Relaxed structures from a DFT study of the fcc Ir(111) / 2 atomic planes of hcp Ti(0001) / fcc Ir(111) junction

They can include metastable forms and reference structures, such as a clean host or a free molecule. Learned potentials proposed many of the starting structures, and made any amorphous part.

The stack (Ir155Ti26), relaxed in r2SCAN under constraints:
181
Lattice="10.7785 0 0 -5.3892 9.3345 0 0 0 38" pbc="T T F"
Ir 0 1.556 6.5
Ir 2.695 1.556 6.5
Ir 5.389 1.556 6.5
Ir 8.084 1.556 6.5
Ir -1.347 3.889 6.5
Ir 1.347 3.889 6.5
Ir 4.042 3.889 6.5
Ir 6.737 3.889 6.5
Ir -2.695 6.223 6.5
Ir 0 6.223 6.5
Ir 2.695 6.223 6.5
Ir 5.389 6.223 6.5
Ir -4.042 8.557 6.5
Ir -1.347 8.557 6.5
Ir 1.347 8.557 6.5
Ir 4.042 8.557 6.5
Ir 1.347 0.778 8.73
Ir 4.042 0.778 8.73
Ir 6.737 0.778 8.73
Ir 9.431 0.778 8.73
Ir 0 3.111 8.73
Ir 2.695 3.111 8.73
Ir 5.389 3.111 8.73
Ir 8.084 3.111 8.73
Ir -1.347 5.445 8.73
Ir 1.347 5.445 8.73
Ir 4.042 5.445 8.73
Ir 6.737 5.445 8.73
Ir -2.695 7.779 8.73
Ir 0 7.779 8.73
Ir 2.695 7.779 8.73
Ir 5.389 7.779 8.73
Ir 2.678 0.005 10.938
Ir 4.042 2.324 10.913
Ir -0.007 4.664 10.92
Ir 2.683 4.67 10.916
Ir 5.392 4.673 10.914
Ir 8.082 4.653 10.939
Ir -4.045 7.006 10.921
Ir -1.349 7 10.915
Ir 1.357 7.009 10.938
Ir 0.003 9.333 10.918
Ir 8.094 0.003 10.961
Ir 10.768 0.009 10.963
Ir 1.337 2.33 10.965
Ir 6.743 2.329 10.966
Ir 9.425 2.321 10.96
Ir 4.042 7.01 10.966
Ir 5.395 1.52 13.096
Ir 1.306 3.897 13.097
Ir 4.038 3.891 13.059
Ir -2.692 6.227 13.129
Ir -0.008 6.224 13.128
Ir 5.414 6.248 13.101
Ir -1.344 8.553 13.126
Ir 2.688 1.536 13.175
Ir -1.356 3.88 13.182
Ir 6.748 3.897 13.182
Ir 2.677 6.237 13.18
Ir -4.046 8.565 13.183
Ir 1.353 8.556 13.184
Ir 0 1.562 13.28
Ir 8.073 1.557 13.271
Ir 4.046 8.551 13.276
Ir 4.319 2.399 15.256
Ir 2.595 4.379 15.256
Ir 5.168 4.873 15.263
Ir -1.369 5.418 15.336
Ir -2.695 7.812 15.331
Ir 0.028 7.762 15.343
Ir 1.325 0.764 15.489
Ir 8.113 3.111 15.481
Ir 2.673 7.823 15.484
Ir 6.6 0.86 15.704
Ir 0.117 3.173 15.741
Ir 5.36 7.614 15.7
Ir 9.435 0.772 15.822
Ti 7.128 5.743 16.525
Ti 4.138 0.291 16.573
Ti 0.87 5.605 16.581
Ti 2.475 2.588 16.921
Ti 5.928 3.21 16.94
Ti 3.649 5.908 16.915
Ti -1.343 6.992 17.424
Ti -3.904 8.546 17.522
Ti -1.462 4.004 17.609
Ti 1.302 8.395 17.602
Ti 8.02 1.588 17.833
Ti 0.073 1.561 18.009
Ti 4.015 8.472 17.98
Ti 5.526 1.459 19.113
Ti 1.171 3.784 19.114
Ti 5.394 6.331 19.064
Ti 2.674 1.274 19.316
Ti 4.01 3.878 19.318
Ti 6.958 3.922 19.398
Ti 2.482 6.427 19.388
Ti -0.347 5.778 19.532
Ti -2.89 6.687 19.476
Ti -0.791 8.463 19.515
Ti -4.805 8.92 20.134
Ti -1.392 2.71 20.446
Ti 2.296 9.247 20.441
Ir 1.165 2.192 21.176
Ir 4.018 7.207 21.202
Ir 4.02 2.331 21.344
Ir 5.353 4.714 21.343
Ir 6.738 2.337 21.447
Ir 2.628 4.666 21.367
Ir -2.67 4.68 21.485
Ir 1.284 7.058 21.464
Ir -2.676 9.303 21.505
Ir 5.424 0.076 21.618
Ir 9.831 0.533 21.629
Ir -0.014 4.556 21.607
Ir -1.372 7 21.644
Ir 6.665 6.996 21.6
Ir 2.636 1.569 23.676
Ir 8.053 1.582 23.722
Ir 3.998 3.914 23.688
Ir 6.711 3.911 23.698
Ir 5.321 6.246 23.738
Ir 2.652 6.264 23.681
Ir -4.091 8.582 23.742
Ir -0.049 1.589 23.808
Ir 5.359 1.607 23.752
Ir -1.383 3.899 23.773
Ir 1.326 3.891 23.761
Ir -2.741 6.249 23.805
Ir -0.033 6.228 23.792
Ir -1.376 8.581 23.805
Ir 1.319 8.579 23.769
Ir 3.976 8.583 23.809
Ir 1.308 0.801 25.968
Ir 4.002 0.807 25.979
Ir 6.701 0.808 25.976
Ir 9.389 0.8 25.995
Ir -0.033 3.132 25.995
Ir 2.666 3.126 25.971
Ir 5.351 3.143 25.97
Ir 8.042 3.128 25.973
Ir -1.385 5.458 26.003
Ir 1.318 5.459 25.971
Ir 3.995 5.462 25.967
Ir 6.687 5.466 25.979
Ir -2.74 7.807 26.001
Ir -0.027 7.799 26.004
Ir 2.654 7.796 25.992
Ir 5.342 7.799 25.972
Ir 2.655 0.02 28.189
Ir 5.349 0.02 28.189
Ir 8.044 0.02 28.189
Ir 10.738 0.02 28.189
Ir 1.307 2.354 28.189
Ir 4.002 2.354 28.189
Ir 6.697 2.354 28.189
Ir 9.391 2.354 28.189
Ir -0.04 4.688 28.189
Ir 2.655 4.688 28.189
Ir 5.349 4.688 28.189
Ir 8.044 4.688 28.189
Ir -1.387 7.021 28.189
Ir 1.307 7.021 28.189
Ir 4.002 7.021 28.189
Ir 6.697 7.021 28.189
Ir -0.04 1.576 30.419
Ir 2.655 1.576 30.419
Ir 5.349 1.576 30.419
Ir 8.044 1.576 30.419
Ir -1.387 3.91 30.419
Ir 1.307 3.91 30.419
Ir 4.002 3.91 30.419
Ir 6.697 3.91 30.419
Ir -2.735 6.243 30.419
Ir -0.04 6.243 30.419
Ir 2.655 6.243 30.419
Ir 5.349 6.243 30.419
Ir -4.082 8.577 30.419
Ir -1.387 8.577 30.419
Ir 1.307 8.577 30.419
Ir 4.002 8.577 30.419

The stack (Ir158Ti26), relaxed in r2SCAN under constraints:
184
Lattice="10.7785 0 0 -5.3892 9.3345 0 0 0 38" pbc="T T F"
Ir 0 1.556 6.5
Ir 2.695 1.556 6.5
Ir 5.389 1.556 6.5
Ir 8.084 1.556 6.5
Ir -1.347 3.889 6.5
Ir 1.347 3.889 6.5
Ir 4.042 3.889 6.5
Ir 6.737 3.889 6.5
Ir -2.695 6.223 6.5
Ir 0 6.223 6.5
Ir 2.695 6.223 6.5
Ir 5.389 6.223 6.5
Ir -4.042 8.557 6.5
Ir -1.347 8.557 6.5
Ir 1.347 8.557 6.5
Ir 4.042 8.557 6.5
Ir 1.347 0.778 8.73
Ir 4.042 0.778 8.73
Ir 6.737 0.778 8.73
Ir 9.431 0.778 8.73
Ir 0 3.111 8.73
Ir 2.695 3.111 8.73
Ir 5.389 3.111 8.73
Ir 8.084 3.111 8.73
Ir -1.347 5.445 8.73
Ir 1.347 5.445 8.73
Ir 4.042 5.445 8.73
Ir 6.737 5.445 8.73
Ir -2.695 7.779 8.73
Ir 0 7.779 8.73
Ir 2.695 7.779 8.73
Ir 5.389 7.779 8.73
Ir 2.684 0.002 10.938
Ir 10.766 0.003 10.939
Ir -1.349 2.34 10.926
Ir 1.347 2.34 10.931
Ir 4.042 2.331 10.934
Ir 6.737 2.321 10.936
Ir 0.008 4.679 10.932
Ir 2.701 4.673 10.941
Ir 5.392 4.658 10.939
Ir 8.082 4.667 10.932
Ir -1.352 7.006 10.931
Ir 1.353 7.009 10.938
Ir 4.041 6.999 10.938
Ir 6.725 7.003 10.934
Ir -0.003 9.329 10.945
Ir 2.692 9.331 10.94
Ir 0.004 1.578 13.149
Ir -1.333 3.911 13.137
Ir -2.714 6.228 13.131
Ir 0.016 6.254 13.139
Ir 2.687 1.564 13.155
Ir 5.373 1.55 13.165
Ir 8.1 1.552 13.166
Ir 1.365 3.899 13.15
Ir 4.047 3.877 13.174
Ir 6.741 3.858 13.155
Ir 2.702 6.219 13.183
Ir 5.388 6.186 13.164
Ir 4.037 8.541 13.177
Ir -4.07 8.564 13.157
Ir -1.383 8.562 13.168
Ir 1.34 8.571 13.184
Ir -1.351 5.513 15.302
Ir 1.296 0.826 15.435
Ir 6.767 0.774 15.429
Ir 8.164 3.1 15.442
Ir 6.774 5.384 15.431
Ir 1.34 5.514 15.419
Ir 5.336 7.712 15.427
Ir -2.774 7.762 15.426
Ir 3.984 0.748 15.457
Ir 9.428 0.746 15.452
Ir 2.709 3.127 15.475
Ir 5.417 3.051 15.482
Ir 0.013 3.199 15.452
Ir -0.022 7.819 15.535
Ir 4.066 5.437 15.585
Ir 2.694 7.772 15.653
Ti -4.812 8.827 17.477
Ti 8.118 0.217 17.572
Ti 5.347 0.901 17.599
Ti 2.529 1.47 17.603
Ti -0.566 2.073 17.594
Ti 7.11 3.144 17.634
Ti 4.3 3.806 17.616
Ti 1.44 4.176 17.58
Ti -1.408 4.854 17.594
Ti 0.94 7.017 17.636
Ti 6.508 6.096 17.667
Ti 3.792 6.758 17.741
Ti -1.802 7.907 17.653
Ti 10.074 0.245 19.872
Ti 4.06 1.977 19.851
Ti 1.154 2.451 19.856
Ti -1.716 3.24 19.891
Ti 2.944 4.741 19.911
Ti 0.201 5.447 19.902
Ti -2.525 6.155 19.929
Ti -3.104 8.996 19.892
Ti 6.966 1.426 19.954
Ti 5.84 4.256 19.968
Ti -0.198 8.532 19.974
Ti 2.456 7.361 21.909
Ir 3.893 0.342 21.981
Ir 1.162 0.386 21.985
Ir -0.164 2.697 22.015
Ir 2.608 2.708 21.959
Ir 5.305 2.68 21.982
Ti 5.377 7.317 21.977
Ir 6.567 0.289 22.12
Ir 9.229 0.325 22.074
Ir 7.958 2.669 22.072
Ir -1.47 5.009 22.058
Ir 1.286 5.001 22.081
Ir 3.989 5.029 22.103
Ir 6.684 5.046 22.101
Ir -0.106 7.277 22.064
Ir -2.857 7.388 22.072
Ir 3.923 6.588 24.222
Ir 1.229 1.904 24.307
Ir 3.924 1.9 24.297
Ir 9.301 1.893 24.329
Ir -0.106 4.221 24.324
Ir 2.607 4.23 24.328
Ir 5.284 4.238 24.344
Ir -1.479 6.564 24.344
Ir 1.251 6.551 24.298
Ir 6.602 6.595 24.313
Ir -2.829 8.924 24.319
Ir -0.141 8.886 24.336
Ir 2.561 8.869 24.308
Ir 5.242 8.888 24.252
Ir 6.6 1.887 24.352
Ir 7.968 4.224 24.351
Ir 2.564 1.125 26.545
Ir 1.226 3.46 26.548
Ir 2.569 5.787 26.55
Ir -4.177 8.127 26.539
Ir -1.48 8.117 26.544
Ir 1.224 8.11 26.544
Ir 3.921 8.117 26.528
Ir -0.125 1.13 26.555
Ir 5.264 1.112 26.552
Ir 7.962 1.118 26.563
Ir -1.464 3.456 26.563
Ir 3.927 3.458 26.552
Ir 6.623 3.454 26.564
Ir -2.814 5.784 26.572
Ir -0.128 5.784 26.562
Ir 5.275 5.791 26.552
Ir 1.223 0.342 28.756
Ir 3.918 0.342 28.756
Ir 6.612 0.342 28.756
Ir 9.307 0.342 28.756
Ir -0.124 2.676 28.756
Ir 2.57 2.676 28.756
Ir 5.265 2.676 28.756
Ir 7.96 2.676 28.756
Ir -1.472 5.01 28.756
Ir 1.223 5.01 28.756
Ir 3.918 5.01 28.756
Ir 6.612 5.01 28.756
Ir -2.819 7.343 28.756
Ir -0.124 7.343 28.756
Ir 2.57 7.343 28.756
Ir 5.265 7.343 28.756
Ir 1.223 1.898 30.987
Ir 3.918 1.898 30.987
Ir 6.612 1.898 30.987
Ir 9.307 1.898 30.987
Ir -0.124 4.232 30.987
Ir 2.57 4.232 30.987
Ir 5.265 4.232 30.987
Ir 7.96 4.232 30.987
Ir -1.472 6.565 30.987
Ir 1.223 6.565 30.987
Ir 3.918 6.565 30.987
Ir 6.612 6.565 30.987
Ir -2.819 8.899 30.987
Ir -0.124 8.899 30.987
Ir 2.57 8.899 30.987
Ir 5.265 8.899 30.987

The stack (Ir160Ti26), relaxed in r2SCAN under constraints:
186
Lattice="10.7785 0 0 -5.3892 9.3345 0 0 0 38" pbc="T T F"
Ir 0 1.556 6.5
Ir 2.695 1.556 6.5
Ir 5.389 1.556 6.5
Ir 8.084 1.556 6.5
Ir -1.347 3.889 6.5
Ir 1.347 3.889 6.5
Ir 4.042 3.889 6.5
Ir 6.737 3.889 6.5
Ir -2.695 6.223 6.5
Ir 0 6.223 6.5
Ir 2.695 6.223 6.5
Ir 5.389 6.223 6.5
Ir -4.042 8.557 6.5
Ir -1.347 8.557 6.5
Ir 1.347 8.557 6.5
Ir 4.042 8.557 6.5
Ir 1.347 0.778 8.73
Ir 4.042 0.778 8.73
Ir 6.737 0.778 8.73
Ir 9.431 0.778 8.73
Ir 0 3.111 8.73
Ir 2.695 3.111 8.73
Ir 5.389 3.111 8.73
Ir 8.084 3.111 8.73
Ir -1.347 5.445 8.73
Ir 1.347 5.445 8.73
Ir 4.042 5.445 8.73
Ir 6.737 5.445 8.73
Ir -2.695 7.779 8.73
Ir 0 7.779 8.73
Ir 2.695 7.779 8.73
Ir 5.389 7.779 8.73
Ir 2.696 0.005 10.93
Ir 5.398 0.007 10.938
Ir 10.773 0 10.93
Ir 1.333 2.339 10.935
Ir 4.037 2.332 10.935
Ir 6.736 2.333 10.938
Ir 9.419 2.339 10.938
Ir -2.695 4.672 10.935
Ir -0.004 4.672 10.939
Ir 2.692 4.663 10.939
Ir 5.389 4.655 10.938
Ir -4.04 6.997 10.93
Ir -1.337 7.01 10.935
Ir 1.352 7.001 10.94
Ir 4.044 6.987 10.935
Ir 2.697 9.332 10.936
Ir -0.039 1.563 13.149
Ir 2.657 1.567 13.15
Ir -4.044 8.556 13.118
Ir -1.323 8.583 13.15
Ir 8.072 1.54 13.176
Ir 5.379 1.571 13.177
Ir -1.347 3.906 13.174
Ir 1.329 3.897 13.17
Ir 4.024 3.883 13.174
Ir 6.752 3.889 13.176
Ir -2.669 6.248 13.151
Ir 0.013 6.232 13.17
Ir 2.694 6.205 13.171
Ir 5.398 6.188 13.15
Ir 1.359 8.545 13.175
Ir 4.048 8.519 13.151
Ir 9.382 0.71 15.438
Ir 1.266 0.757 15.351
Ir 4.006 0.855 15.437
Ir 6.817 5.436 15.438
Ir 5.448 7.72 15.357
Ir -2.675 7.86 15.354
Ir 6.719 0.807 15.487
Ir -0.068 3.123 15.481
Ir 2.616 3.083 15.477
Ir 5.421 3.112 15.484
Ir 8.065 3.084 15.485
Ir 1.345 5.445 15.516
Ir 4.063 5.382 15.483
Ir -1.336 5.526 15.479
Ir 2.756 7.726 15.48
Ir 0.042 7.83 15.483
Ti 2.003 0.915 17.616
Ti -0.953 1.711 17.591
Ti 3.951 3.12 17.61
Ti 1.105 3.769 17.64
Ti -1.974 4.346 17.609
Ti 5.721 5.33 17.591
Ti 2.911 6.074 17.642
Ti 0.014 6.486 17.64
Ti -2.906 7.133 17.615
Ti 4.928 8.28 17.617
Ti 2.049 8.866 17.611
Ti -0.746 9.294 17.589
Ti 6.729 2.335 17.686
Ti 6.071 0.641 19.936
Ti 0.634 2.018 19.941
Ti 8.532 2.609 19.936
Ti 5.589 3.758 19.937
Ti 2.671 4.401 19.912
Ti -0.224 4.813 19.91
Ti 4.656 6.545 19.944
Ti 1.582 7.119 19.913
Ti -1.263 7.769 19.942
Ti -4.042 8.553 19.866
Ti 3.43 1.592 19.962
Ti -3.033 5.561 19.961
Ti 3.633 9.18 19.963
Ir 1.349 5.443 22.037
Ir 1.365 0.746 22.065
Ir 4.078 0.699 22.114
Ir 9.483 0.843 22.116
Ir 2.655 3.057 22.07
Ir -0.061 3.161 22.073
Ir 4.031 5.36 22.074
Ir -1.369 5.505 22.07
Ir 6.656 5.45 22.115
Ir -2.726 7.776 22.068
Ir 0.079 7.804 22.075
Ir 2.763 7.763 22.071
Ir 5.408 7.804 22.068
Ir 6.821 0.795 22.197
Ir 5.372 3.027 22.198
Ir 8.027 3.167 22.2
Ir 0.013 0.012 24.376
Ir 1.336 2.342 24.378
Ir 4.019 2.304 24.402
Ir 6.739 2.331 24.434
Ir -1.352 2.368 24.402
Ir 5.364 4.639 24.402
Ir -2.703 4.7 24.403
Ir 0.002 4.683 24.382
Ir 2.682 4.656 24.382
Ir -1.329 7.004 24.378
Ir 1.366 6.99 24.383
Ir 4.042 6.981 24.379
Ir 6.721 6.998 24.376
Ir -2.684 9.316 24.376
Ir 0.038 9.321 24.402
Ir 2.734 9.323 24.403
Ir 2.687 1.546 26.613
Ir 5.389 1.547 26.622
Ir -0.001 1.556 26.617
Ir 8.091 1.552 26.622
Ir -1.348 3.9 26.617
Ir 1.344 3.886 26.612
Ir 4.032 3.877 26.618
Ir 6.735 3.89 26.622
Ir -2.694 6.232 26.614
Ir 0.003 6.225 26.613
Ir 2.699 6.215 26.613
Ir 5.39 6.215 26.617
Ir 1.363 8.548 26.617
Ir 4.055 8.548 26.614
Ir -4.04 8.554 26.614
Ir -1.342 8.555 26.617
Ir 1.348 0.775 28.822
Ir 4.043 0.775 28.822
Ir 6.737 0.775 28.822
Ir 9.432 0.775 28.822
Ir 0.001 3.108 28.822
Ir 2.695 3.108 28.822
Ir 5.39 3.108 28.822
Ir 8.085 3.108 28.822
Ir -1.346 5.442 28.822
Ir 1.348 5.442 28.822
Ir 4.043 5.442 28.822
Ir 6.737 5.442 28.822
Ir -2.694 7.776 28.822
Ir 0.001 7.776 28.822
Ir 2.695 7.776 28.822
Ir 5.39 7.776 28.822
Ir -1.346 2.331 31.052
Ir 1.348 2.331 31.052
Ir 4.043 2.331 31.052
Ir 6.737 2.331 31.052
Ir -2.694 4.664 31.052
Ir 0.001 4.664 31.052
Ir 2.695 4.664 31.052
Ir 5.39 4.664 31.052
Ir -4.041 6.998 31.052
Ir -1.346 6.998 31.052
Ir 1.348 6.998 31.052
Ir 4.043 6.998 31.052
Ir -5.388 9.331 31.052
Ir -2.694 9.331 31.052
Ir 0.001 9.331 31.052
Ir 2.695 9.331 31.052

The stack (Ir156Ti26), relaxed in r2SCAN under constraints:
182
Lattice="10.7785 0 0 -5.3892 9.3345 0 0 0 38" pbc="T T F"
Ir 0 1.556 6.5
Ir 2.695 1.556 6.5
Ir 5.389 1.556 6.5
Ir 8.084 1.556 6.5
Ir -1.347 3.889 6.5
Ir 1.347 3.889 6.5
Ir 4.042 3.889 6.5
Ir 6.737 3.889 6.5
Ir -2.695 6.223 6.5
Ir 0 6.223 6.5
Ir 2.695 6.223 6.5
Ir 5.389 6.223 6.5
Ir -4.042 8.557 6.5
Ir -1.347 8.557 6.5
Ir 1.347 8.557 6.5
Ir 4.042 8.557 6.5
Ir 1.347 0.778 8.73
Ir 4.042 0.778 8.73
Ir 6.737 0.778 8.73
Ir 9.431 0.778 8.73
Ir 0 3.111 8.73
Ir 2.695 3.111 8.73
Ir 5.389 3.111 8.73
Ir 8.084 3.111 8.73
Ir -1.347 5.445 8.73
Ir 1.347 5.445 8.73
Ir 4.042 5.445 8.73
Ir 6.737 5.445 8.73
Ir -2.695 7.779 8.73
Ir 0 7.779 8.73
Ir 2.695 7.779 8.73
Ir 5.389 7.779 8.73
Ir 0.003 0.004 10.948
Ir 2.683 0 10.941
Ir 5.388 0.008 10.929
Ir 4.032 2.327 10.935
Ir 6.736 2.334 10.934
Ir -2.688 4.657 10.935
Ir 0.002 4.662 10.95
Ir 2.694 4.672 10.936
Ir 5.391 4.665 10.91
Ir -1.355 6.994 10.923
Ir 1.354 7.002 10.935
Ir 4.038 7.009 10.936
Ir 6.733 6.997 10.924
Ir 8.086 0.008 10.955
Ir 1.331 2.342 10.959
Ir 9.425 2.318 10.961
Ir 2.662 1.549 13.141
Ir -1.322 3.867 13.148
Ir 4.037 3.873 13.08
Ir 6.759 3.879 13.106
Ir -2.699 6.21 13.148
Ir 5.379 6.24 13.085
Ir -1.355 8.567 13.139
Ir -0.008 1.547 13.214
Ir 5.387 1.557 13.151
Ir -0.017 6.22 13.158
Ir 2.703 6.244 13.177
Ir -4.047 8.519 13.217
Ir 1.361 8.568 13.166
Ir 4.045 8.573 13.157
Ir 8.069 1.574 13.305
Ir 1.379 3.91 13.254
Ir 5.418 4.704 15.19
Ir 3.975 0.92 15.308
Ir -0.032 7.801 15.337
Ir -1.474 5.294 15.353
Ir 2.833 7.809 15.389
Ir 1.083 0.514 15.544
Ir 1.303 5.588 15.469
Ir -2.625 7.742 15.473
Ir 6.649 0.696 15.625
Ir 0.3 3.036 15.606
Ir 7.518 3.167 15.627
Ir 3.056 3.619 15.551
Ir 5.52 7.299 15.626
Ir 9.28 1.072 15.859
Ti 5.367 2.722 16.797
Ti 3.691 5.682 16.844
Ti 7.011 5.643 16.864
Ti 2.512 1.841 17.109
Ti -1.511 3.617 17.29
Ti -0.983 6.471 17.448
Ti 1.523 7.754 17.527
Ti 4.266 8.375 17.518
Ti -0.795 9.289 17.479
Ti 1.174 4.379 17.594
Ti -3.645 8.418 17.664
Ti 7.736 1.195 17.901
Ti 0.103 1.455 18.08
Ti 3.916 3.565 19.102
Ti 7.062 3.825 19.283
Ti 2.275 5.937 19.519
Ti 2.845 0.641 19.59
Ti -0.575 5.066 19.705
Ti 5.142 5.978 19.668
Ti -2.893 6.601 19.656
Ti -0.387 7.884 19.736
Ti 5.53 1.403 19.893
Ti 1.507 3.179 20.075
Ti 2.397 8.712 20.32
Ti 5.717 8.673 20.34
Ti 9.431 2.298 20.387
Ir 5.518 3.948 21.325
Ir 0.964 1.401 21.633
Ir 7.28 1.853 21.557
Ir 3.719 1.984 21.578
Ir 8.149 4.324 21.558
Ir 2.937 4.507 21.639
Ir 3.888 7.056 21.558
Ir 1.255 6.612 21.711
Ir -2.673 8.767 21.715
Ir 6.575 6.546 21.795
Ir -1.338 6.553 21.847
Ir 0.105 9.061 21.831
Ir 0.045 4.1 21.876
Ir 9.38 0.317 21.994
Ir 2.64 1.111 23.929
Ir 6.729 3.446 23.878
Ir 5.341 1.153 24.035
Ir -1.368 3.463 24.032
Ir 1.358 3.471 24.042
Ir 4.027 3.473 23.97
Ir -2.731 5.787 24.017
Ir -0.015 5.787 24.044
Ir 2.678 5.835 23.966
Ir 5.364 5.782 24.027
Ir -4.073 8.111 24.007
Ir -1.353 8.135 24.026
Ir 1.329 8.145 24.035
Ir -0.017 1.147 24.104
Ir 8.039 1.141 24.077
Ir 4.03 8.114 24.099
Ir 1.325 0.348 26.247
Ir 4.018 0.358 26.233
Ir 6.708 0.363 26.248
Ir -0.012 2.693 26.248
Ir 2.688 2.678 26.224
Ir 5.373 2.702 26.222
Ir 8.062 2.686 26.249
Ir 1.337 5.02 26.241
Ir 4.017 5.016 26.234
Ir 6.712 5.012 26.227
Ir 5.371 7.345 26.247
Ir -2.723 7.353 26.248
Ir 9.407 0.355 26.273
Ir -1.369 5.013 26.254
Ir -0.015 7.361 26.259
Ir 2.675 7.357 26.259
Ir 1.325 1.909 28.452
Ir 4.02 1.909 28.452
Ir 6.714 1.909 28.452
Ir 9.409 1.909 28.452
Ir -0.022 4.242 28.452
Ir 2.672 4.242 28.452
Ir 5.367 4.242 28.452
Ir 8.061 4.242 28.452
Ir -1.37 6.576 28.452
Ir 1.325 6.576 28.452
Ir 4.02 6.576 28.452
Ir 6.714 6.576 28.452
Ir -2.717 8.909 28.452
Ir -0.022 8.909 28.452
Ir 2.672 8.909 28.452
Ir 5.367 8.909 28.452
Ir -0.022 1.131 30.683
Ir 2.672 1.131 30.683
Ir 5.367 1.131 30.683
Ir 8.061 1.131 30.683
Ir -1.37 3.464 30.683
Ir 1.325 3.464 30.683
Ir 4.02 3.464 30.683
Ir 6.714 3.464 30.683
Ir -2.717 5.798 30.683
Ir -0.022 5.798 30.683
Ir 2.672 5.798 30.683
Ir 5.367 5.798 30.683
Ir -4.064 8.132 30.683
Ir -1.37 8.132 30.683
Ir 1.325 8.132 30.683
Ir 4.02 8.132 30.683
